Relaxed structures from a DFT study of the Ge vacancy at the 30° Shockley partial in Ge (Fd-3m)

They can include metastable forms and reference structures, such as a clean host or a free molecule. Learned potentials proposed many of the starting structures, and made any amorphous part.

The defect in the perfect supercell (Ge575), relaxed in r2SCAN:
575
Lattice="20.8635 -19.6703 0 20.8635 19.6703 0 0 0 16.0607" pbc="T T T"
Ge 20.868 -17.208 0.004
Ge 23.186 -16.388 0
Ge 16.231 -13.931 0.004
Ge 18.549 -13.111 0.001
Ge 11.59 -10.656 0.003
Ge 13.909 -9.836 0.001
Ge 13.908 -7.376 0
Ge 9.267 -6.557 0.002
Ge 9.27 -4.098 0.001
Ge 37.091 -4.101 0.011
Ge 4.633 -3.278 0.005
Ge 32.48 -3.294 0.006
Ge 4.635 -0.819 0.002
Ge 32.47 -0.832 0.003
Ge 39.413 -0.817 0.012
Ge 0.002 0.003 0.008
Ge 34.779 0.007 0.016
Ge 27.822 2.453 0.001
Ge 34.776 2.464 0.011
Ge 30.141 3.269 0.004
Ge 37.095 3.281 0.007
Ge 23.178 5.738 -0.002
Ge 30.138 5.731 0.003
Ge 25.497 6.555 0.002
Ge 32.455 6.554 0.005
Ge 25.494 9.014 0.003
Ge 20.848 9.84 -0.002
Ge 27.814 9.83 0.004
Ge 20.844 12.297 0.011
Ge 27.811 12.29 0.005
Ge 16.243 13.104 0.045
Ge 23.167 13.114 0.007
Ge 23.178 15.572 0.01
Ge 18.542 16.395 0.018
Ge 19.708 -16.39 2.011
Ge 19.71 -13.931 2.007
Ge 26.665 -13.93 2
Ge 15.07 -13.113 2.011
Ge 22.028 -13.11 2.004
Ge 15.07 -10.653 2.009
Ge 22.031 -10.652 2.001
Ge 28.989 -10.65 1.99
Ge 17.389 -9.833 2.006
Ge 24.352 -9.833 1.996
Ge 10.425 -7.378 2.011
Ge 17.39 -7.374 2.004
Ge 24.37 -7.375 1.988
Ge 31.319 -7.374 1.98
Ge 12.745 -6.557 2.008
Ge 19.71 -6.553 2.002
Ge 26.7 -6.558 1.977
Ge 33.63 -6.55 1.996
Ge 5.791 -4.099 2.013
Ge 12.748 -4.096 2.005
Ge 19.709 -4.093 2.001
Ge 26.676 -4.102 1.998
Ge 33.625 -4.098 2.023
Ge 8.11 -3.278 2.009
Ge 15.066 -3.275 2.002
Ge 22.03 -3.277 2.002
Ge 28.995 -3.288 1.999
Ge 35.943 -3.279 2.022
Ge 1.161 -0.818 2.015
Ge 8.112 -0.819 2.006
Ge 15.066 -0.814 1.999
Ge 22.026 -0.818 2.002
Ge 28.989 -0.828 2.005
Ge 35.937 -0.821 2.021
Ge 3.478 0.002 2.011
Ge 10.43 0.003 2.002
Ge 17.381 0.014 1.992
Ge 24.347 -0.002 2.005
Ge 31.307 -0.011 2.013
Ge 38.253 0.001 2.018
Ge 3.48 2.46 2.007
Ge 10.432 2.462 1.998
Ge 17.379 2.479 1.985
Ge 24.342 2.458 2.006
Ge 31.302 2.45 2.013
Ge 38.254 2.46 2.015
Ge 5.797 3.281 2.003
Ge 12.748 3.287 1.995
Ge 19.701 3.285 1.999
Ge 26.662 3.274 2.01
Ge 33.617 3.278 2.017
Ge 12.749 5.746 1.988
Ge 19.696 5.744 1.999
Ge 26.657 5.734 2.011
Ge 33.615 5.737 2.014
Ge 28.978 6.547 2.014
Ge 8.119 6.561 1.994
Ge 15.065 6.571 1.985
Ge 22.015 6.56 2.005
Ge 15.066 9.029 1.97
Ge 22.011 9.018 2.006
Ge 28.974 9.01 2.013
Ge 10.445 9.837 1.98
Ge 17.384 9.842 2.008
Ge 24.332 9.835 2.01
Ge 31.292 9.832 2.011
Ge 17.395 12.299 2.047
Ge 24.329 12.293 2.016
Ge 19.707 13.116 2.031
Ge 26.649 13.112 2.013
Ge 19.704 15.574 2.023
Ge 22.021 16.393 2.019
Ge 20.865 -17.212 4.018
Ge 23.183 -16.392 4.015
Ge 16.23 -13.934 4.018
Ge 23.185 -13.933 4.011
Ge 18.549 -13.112 4.015
Ge 25.503 -13.113 4.007
Ge 11.59 -10.656 4.02
Ge 18.55 -10.653 4.012
Ge 25.507 -10.655 4.004
Ge 13.909 -9.836 4.017
Ge 20.869 -9.833 4.008
Ge 27.826 -9.838 3.999
Ge 13.909 -7.375 4.015
Ge 20.878 -7.374 4.005
Ge 27.831 -7.379 3.999
Ge 9.261 -6.559 4.02
Ge 16.229 -6.555 4.012
Ge 23.202 -6.556 4.001
Ge 30.147 -6.562 3.991
Ge 9.268 -4.1 4.016
Ge 16.228 -4.094 4.01
Ge 23.193 -4.098 4.008
Ge 30.149 -4.105 4.013
Ge 37.09 -4.1 4.036
Ge 4.632 -3.279 4.021
Ge 11.587 -3.278 4.013
Ge 18.545 -3.27 4.007
Ge 25.514 -3.284 4.01
Ge 32.465 -3.285 4.034
Ge 4.635 -0.821 4.018
Ge 11.588 -0.819 4.01
Ge 18.543 -0.808 4.004
Ge 25.509 -0.825 4.012
Ge 32.464 -0.827 4.027
Ge 39.409 -0.822 4.026
Ge -0.001 -0.001 4.022
Ge 6.952 0 4.014
Ge 13.906 0.003 4.007
Ge 20.864 0.005 4.009
Ge 27.829 -0.01 4.016
Ge 34.78 -0.005 4.029
Ge 6.955 2.459 4.01
Ge 13.906 2.462 4.003
Ge 20.86 2.464 4.01
Ge 27.823 2.451 4.018
Ge 34.777 2.455 4.024
Ge 9.272 3.281 4.006
Ge 16.224 3.283 3.999
Ge 23.18 3.28 4.013
Ge 30.144 3.26 4.026
Ge 37.094 3.277 4.022
Ge 9.275 5.739 4.002
Ge 16.224 5.74 3.993
Ge 23.174 5.74 4.015
Ge 30.14 5.725 4.023
Ge 11.592 6.56 3.998
Ge 18.541 6.56 4.011
Ge 25.494 6.556 4.018
Ge 32.455 6.553 4.022
Ge 11.593 9.019 3.994
Ge 18.54 9.018 4.016
Ge 25.49 9.015 4.02
Ge 13.911 9.836 3.983
Ge 20.857 9.836 4.02
Ge 27.811 9.831 4.02
Ge 13.912 12.292 4.013
Ge 20.86 12.294 4.038
Ge 27.803 12.29 4.024
Ge 16.227 13.111 4.048
Ge 23.175 13.113 4.03
Ge 23.177 15.571 4.026
Ge 18.544 16.389 4.032
Ge 19.705 -16.394 6.026
Ge 19.706 -13.935 6.023
Ge 26.66 -13.935 6.014
Ge 15.07 -13.117 6.027
Ge 22.024 -13.114 6.019
Ge 15.07 -10.656 6.024
Ge 22.025 -10.655 6.016
Ge 28.981 -10.657 6.007
Ge 17.389 -9.834 6.021
Ge 24.343 -9.836 6.011
Ge 10.427 -7.377 6.026
Ge 17.393 -7.375 6.018
Ge 24.352 -7.378 6.014
Ge 31.299 -7.384 6.002
Ge 12.746 -6.557 6.023
Ge 19.714 -6.553 6.015
Ge 26.673 -6.561 6.013
Ge 33.612 -6.572 6.029
Ge 5.788 -4.102 6.029
Ge 12.748 -4.097 6.02
Ge 19.709 -4.093 6.015
Ge 26.673 -4.104 6.021
Ge 33.62 -4.117 6.045
Ge 8.107 -3.281 6.025
Ge 15.067 -3.276 6.018
Ge 22.03 -3.278 6.016
Ge 28.994 -3.289 6.027
Ge 35.935 -3.29 6.049
Ge 1.156 -0.823 6.03
Ge 8.11 -0.822 6.021
Ge 15.067 -0.816 6.014
Ge 22.026 -0.819 6.017
Ge 28.988 -0.831 6.027
Ge 35.933 -0.831 6.038
Ge 3.473 -0.002 6.025
Ge 10.428 -0.001 6.017
Ge 17.384 0.007 6.016
Ge 24.346 -0.002 6.019
Ge 31.312 -0.034 6.048
Ge 38.249 -0.005 6.034
Ge 31.306 2.436 6.039
Ge 3.477 2.456 6.022
Ge 10.429 2.458 6.013
Ge 17.383 2.468 6.013
Ge 24.341 2.457 6.02
Ge 38.251 2.454 6.029
Ge 5.794 3.277 6.018
Ge 12.746 3.28 6.01
Ge 19.701 3.285 6.019
Ge 26.661 3.273 6.024
Ge 33.618 3.269 6.033
Ge 12.746 5.738 6.007
Ge 19.696 5.745 6.024
Ge 26.657 5.733 6.025
Ge 33.616 5.732 6.029
Ge 8.113 6.555 6.01
Ge 15.065 6.554 5.999
Ge 22.015 6.56 6.026
Ge 28.976 6.55 6.027
Ge 15.063 9.007 5.987
Ge 22.011 9.019 6.031
Ge 28.973 9.011 6.027
Ge 10.436 9.828 6.007
Ge 17.377 9.835 6.023
Ge 24.33 9.834 6.031
Ge 31.292 9.833 6.026
Ge 24.316 12.292 6.045
Ge 19.688 13.11 6.046
Ge 26.64 13.111 6.037
Ge 19.696 15.569 6.042
Ge 22.014 16.389 6.034
Ge 17.371 12.291 6.063
Ge 20.862 -17.217 8.034
Ge 23.18 -16.395 8.03
Ge 16.229 -13.938 8.034
Ge 23.182 -13.936 8.026
Ge 18.547 -13.116 8.031
Ge 25.499 -13.116 8.022
Ge 11.59 -10.656 8.033
Ge 18.548 -10.656 8.028
Ge 25.498 -10.658 8.018
Ge 13.909 -9.836 8.031
Ge 20.867 -9.835 8.025
Ge 27.815 -9.841 8.013
Ge 13.91 -7.376 8.029
Ge 20.872 -7.375 8.025
Ge 27.835 -7.385 8.021
Ge 9.266 -6.558 8.034
Ge 16.23 -6.555 8.027
Ge 23.194 -6.557 8.024
Ge 30.157 -6.573 8.019
Ge 9.269 -4.099 8.031
Ge 16.229 -4.095 8.025
Ge 23.19 -4.099 8.025
Ge 30.155 -4.118 8.036
Ge 4.626 -3.283 8.037
Ge 11.588 -3.278 8.028
Ge 18.547 -3.275 8.025
Ge 25.511 -3.282 8.028
Ge 4.63 -0.825 8.033
Ge 11.588 -0.818 8.025
Ge 18.546 -0.814 8.023
Ge 25.506 -0.823 8.028
Ge 39.405 -0.83 8.042
Ge 6.949 -0.003 8.029
Ge 13.907 0.001 8.022
Ge 20.866 0.002 8.025
Ge 27.826 -0.008 8.034
Ge 34.776 -0.019 8.049
Ge 34.774 2.446 8.041
Ge 6.952 2.456 8.025
Ge 13.907 2.462 8.018
Ge 20.862 2.461 8.026
Ge 27.821 2.452 8.032
Ge 9.269 3.277 8.02
Ge 16.221 3.289 8.021
Ge 23.181 3.278 8.029
Ge 30.141 3.269 8.037
Ge 37.091 3.27 8.038
Ge 9.272 5.735 8.017
Ge 23.177 5.737 8.032
Ge 30.138 5.731 8.035
Ge 16.217 5.752 8.019
Ge 11.586 6.561 8.011
Ge 18.533 6.568 8.031
Ge 25.497 6.554 8.033
Ge 32.455 6.553 8.035
Ge 11.594 9.019 8.019
Ge 18.524 9.029 8.041
Ge 25.493 9.013 8.036
Ge 13.92 9.829 7.99
Ge 20.844 9.838 8.04
Ge 27.812 9.831 8.035
Ge 27.811 12.29 8.037
Ge 23.167 15.567 8.043
Ge 18.529 16.381 8.048
Ge 20.858 19.665 8.037
Ge 37.077 -4.12 8.063
Ge 32.492 -3.363 8.094
Ge 32.475 -0.877 8.064
Ge 13.864 12.285 8.075
Ge 20.801 12.294 8.077
Ge 16.189 13.089 8.075
Ge 23.139 13.111 8.058
Ge 19.702 -16.398 10.041
Ge 19.705 -13.937 10.039
Ge 26.655 -13.94 10.029
Ge 15.07 -13.116 10.041
Ge 22.024 -13.115 10.034
Ge 15.07 -10.655 10.039
Ge 22.026 -10.655 10.033
Ge 28.966 -10.668 10.016
Ge 17.389 -9.835 10.036
Ge 24.347 -9.836 10.029
Ge 31.272 -9.841 10.021
Ge 10.429 -7.377 10.04
Ge 17.39 -7.375 10.035
Ge 24.358 -7.378 10.032
Ge 31.359 -7.385 10.014
Ge 12.748 -6.557 10.038
Ge 19.71 -6.555 10.033
Ge 26.682 -6.562 10.032
Ge 5.789 -4.101 10.043
Ge 12.749 -4.096 10.035
Ge 19.709 -4.095 10.032
Ge 26.675 -4.103 10.034
Ge 8.108 -3.28 10.039
Ge 15.068 -3.276 10.033
Ge 22.029 -3.278 10.033
Ge 28.996 -3.292 10.043
Ge 1.149 -0.828 10.046
Ge 8.11 -0.82 10.036
Ge 15.067 -0.815 10.03
Ge 22.026 -0.819 10.033
Ge 28.988 -0.833 10.04
Ge 3.47 -0.006 10.041
Ge 10.428 0 10.033
Ge 17.384 0.007 10.031
Ge 24.346 -0.002 10.036
Ge 31.308 -0.019 10.048
Ge 31.302 2.446 10.043
Ge 38.248 2.447 10.046
Ge 3.473 2.452 10.037
Ge 10.428 2.46 10.029
Ge 17.382 2.47 10.028
Ge 24.342 2.457 10.037
Ge 5.791 3.273 10.033
Ge 12.745 3.277 10.024
Ge 19.702 3.285 10.033
Ge 26.661 3.274 10.04
Ge 33.617 3.273 10.045
Ge 12.745 5.738 10.018
Ge 19.696 5.744 10.037
Ge 26.658 5.733 10.04
Ge 33.615 5.734 10.042
Ge 8.107 6.55 10.024
Ge 15.05 6.572 10.026
Ge 22.016 6.559 10.039
Ge 28.977 6.551 10.042
Ge 15.023 9.042 10.039
Ge 22.009 9.018 10.045
Ge 28.975 9.012 10.042
Ge 24.33 9.833 10.044
Ge 31.293 9.833 10.041
Ge 17.342 9.851 10.043
Ge 24.324 12.291 10.049
Ge 26.646 13.111 10.044
Ge 33.654 -4.279 10.114
Ge 35.92 -3.319 10.082
Ge 35.927 -0.848 10.057
Ge 38.243 -0.017 10.051
Ge 19.598 13.106 10.098
Ge 19.678 15.561 10.061
Ge 22.005 16.383 10.051
Ge 17.218 12.307 10.17
Ge 33.763 -6.831 10.296
Ge 13.856 10.186 11.901
Ge 20.861 -17.217 12.049
Ge 23.18 -16.395 12.045
Ge 16.23 -13.934 12.048
Ge 23.184 -13.935 12.042
Ge 18.548 -13.114 12.046
Ge 25.503 -13.114 12.038
Ge 11.591 -10.656 12.048
Ge 18.549 -10.654 12.044
Ge 25.507 -10.655 12.037
Ge 13.909 -9.836 12.046
Ge 20.868 -9.834 12.041
Ge 27.828 -9.836 12.03
Ge 13.909 -7.376 12.045
Ge 20.873 -7.375 12.04
Ge 27.855 -7.38 12.037
Ge 9.267 -6.558 12.048
Ge 16.229 -6.556 12.043
Ge 23.195 -6.557 12.039
Ge 30.191 -6.579 12.023
Ge 9.269 -4.098 12.046
Ge 16.229 -4.095 12.041
Ge 23.191 -4.098 12.04
Ge 30.168 -4.118 12.043
Ge 11.588 -3.277 12.043
Ge 18.547 -3.275 12.04
Ge 25.511 -3.282 12.041
Ge 4.634 -0.82 12.048
Ge 11.589 -0.816 12.04
Ge 18.546 -0.814 12.038
Ge 25.507 -0.824 12.043
Ge 32.47 -0.848 12.05
Ge 6.954 0.003 12.044
Ge 13.907 0.004 12.038
Ge 20.865 0.003 12.04
Ge 27.827 -0.007 12.046
Ge 6.957 2.464 12.04
Ge 13.906 2.467 12.034
Ge 20.862 2.462 12.041
Ge 27.822 2.452 12.047
Ge 9.277 3.289 12.036
Ge 16.221 3.294 12.035
Ge 23.181 3.279 12.044
Ge 30.141 3.268 12.05
Ge 23.177 5.738 12.046
Ge 30.138 5.73 12.049
Ge 9.283 5.754 12.029
Ge 16.215 5.761 12.029
Ge 11.605 6.582 12.019
Ge 18.536 6.574 12.041
Ge 25.497 6.555 12.048
Ge 32.455 6.554 12.05
Ge 18.517 9.033 12.046
Ge 25.494 9.014 12.049
Ge 11.64 9.057 12
Ge 27.813 9.832 12.049
Ge 37.064 -4.156 12.09
Ge 4.631 -3.279 12.051
Ge 32.495 -3.317 12.062
Ge 39.396 -0.836 12.06
Ge 34.778 -0.006 12.059
Ge 34.776 2.455 12.053
Ge 37.093 3.276 12.052
Ge 20.842 9.836 12.05
Ge 20.833 12.295 12.061
Ge 27.81 12.291 12.05
Ge 23.161 13.113 12.054
Ge 23.173 15.57 12.055
Ge 18.524 16.368 12.071
Ge 20.855 19.661 12.053
Ge 15.855 13.048 12.208
Ge 33.943 -6.601 13.792
Ge 15.003 9.152 13.928
Ge 26.67 -13.925 14.044
Ge 22.029 -10.652 14.048
Ge 29.005 -10.638 14.032
Ge 24.349 -9.833 14.044
Ge 17.39 -7.375 14.05
Ge 24.36 -7.376 14.045
Ge 31.494 -7.354 13.964
Ge 19.71 -6.555 14.048
Ge 26.685 -6.559 14.039
Ge 19.709 -4.095 14.047
Ge 26.677 -4.101 14.047
Ge 15.067 -3.276 14.048
Ge 22.029 -3.278 14.047
Ge 28.998 -3.289 14.043
Ge 15.067 -0.814 14.046
Ge 22.026 -0.819 14.048
Ge 10.431 0.006 14.047
Ge 17.384 0.008 14.045
Ge 24.346 -0.002 14.05
Ge 10.433 2.469 14.043
Ge 17.382 2.471 14.041
Ge 5.8 3.285 14.048
Ge 12.75 3.294 14.038
Ge 19.702 3.286 14.047
Ge 19.696 5.746 14.046
Ge 12.75 5.762 14.03
Ge 8.127 6.571 14.038
Ge 15.041 6.646 13.996
Ge 10.469 9.859 14.006
Ge 17.356 9.866 14.05
Ge 19.709 -16.388 14.057
Ge 19.71 -13.929 14.054
Ge 15.07 -13.115 14.056
Ge 22.028 -13.11 14.05
Ge 15.07 -10.654 14.054
Ge 17.389 -9.835 14.052
Ge 10.428 -7.377 14.055
Ge 12.747 -6.557 14.053
Ge 5.791 -4.1 14.058
Ge 12.749 -4.096 14.05
Ge 33.65 -4.148 14.069
Ge 8.11 -3.277 14.054
Ge 35.933 -3.249 14.07
Ge 1.158 -0.818 14.06
Ge 8.113 -0.817 14.051
Ge 28.988 -0.83 14.053
Ge 35.942 -0.8 14.073
Ge 3.478 0.003 14.056
Ge 31.308 -0.017 14.056
Ge 38.257 0.008 14.066
Ge 31.302 2.446 14.056
Ge 3.481 2.462 14.052
Ge 24.342 2.457 14.051
Ge 38.256 2.465 14.061
Ge 26.661 3.274 14.054
Ge 33.617 3.275 14.06
Ge 26.658 5.734 14.055
Ge 33.615 5.735 14.057
Ge 22.016 6.56 14.053
Ge 28.977 6.551 14.056
Ge 22.011 9.018 14.054
Ge 28.975 9.012 14.056
Ge 24.331 9.834 14.057
Ge 31.293 9.833 14.056
Ge 17.343 12.324 14.054
Ge 24.326 12.292 14.06
Ge 19.68 13.124 14.064
Ge 26.648 13.111 14.058
Ge 19.702 15.576 14.072
Ge 22.022 16.395 14.065
Ge 25.515 -10.649 16.048
Ge 27.839 -9.829 16.039
Ge 27.887 -7.373 16.021
Ge 30.238 -6.562 15.989
Ge 30.165 -4.107 16.049
Ge 13.906 2.471 16.047
Ge 16.215 3.312 16.032
Ge 9.28 5.746 16.047
Ge 16.207 5.788 16.017
Ge 11.595 6.575 16.041
Ge 11.608 9.036 16.026
Ge 13.922 9.874 16.017
Ge 13.912 12.335 16.014
Ge 23.189 -13.929 16.057
Ge 25.509 -13.108 16.052
Ge 18.55 -10.652 16.059
Ge 20.869 -9.832 16.056
Ge 20.873 -7.374 16.055
Ge 16.227 -6.555 16.058
Ge 23.195 -6.555 16.051
Ge 16.228 -4.095 16.056
Ge 23.192 -4.097 16.054
Ge 11.588 -3.276 16.058
Ge 18.547 -3.275 16.054
Ge 25.512 -3.281 16.053
Ge 11.59 -0.814 16.055
Ge 18.546 -0.814 16.052
Ge 25.507 -0.823 16.058
Ge 6.953 0.003 16.059
Ge 13.907 0.008 16.051
Ge 20.865 0.003 16.055
Ge 27.827 -0.006 16.059
Ge 6.957 2.462 16.056
Ge 20.862 2.462 16.054
Ge 9.274 3.286 16.052
Ge 23.182 3.279 16.059
Ge 18.535 6.57 16.051
Ge 18.526 9.028 16.051
